Relaxed crystal structures

K3Co5S9 (Cm), relaxed in r2SCAN:
{"group": "Cm", "cell": {"a": 11.784, "b": 6.838, "c": 8.739, "beta": 116.84}, "sites": [["K", "2a", 0, 0, 0], ["K", "4b", 0.2495, 0.2488, 0.9917], ["Co", "2a", 0.43, 0, 0.755], ["Co", "2a", 0.4947, 0, 0.4833], ["Co", "2a", 0.9917, 0, 0.4728], ["Co", "4b", 0.2422, 0.2524, 0.479], ["S", "2a", 0.214, 0, 0.636], ["S", "2a", 0.2752, 0, 0.3255], ["S", "2a", 0.5075, 0, 0.0193], ["S", "2a", 0.712, 0, 0.6346], ["S", "2a", 0.7779, 0, 0.3316], ["S", "4b", 0.0274, 0.2492, 0.3358], ["S", "4b", 0.4619, 0.2596, 0.6331]]}
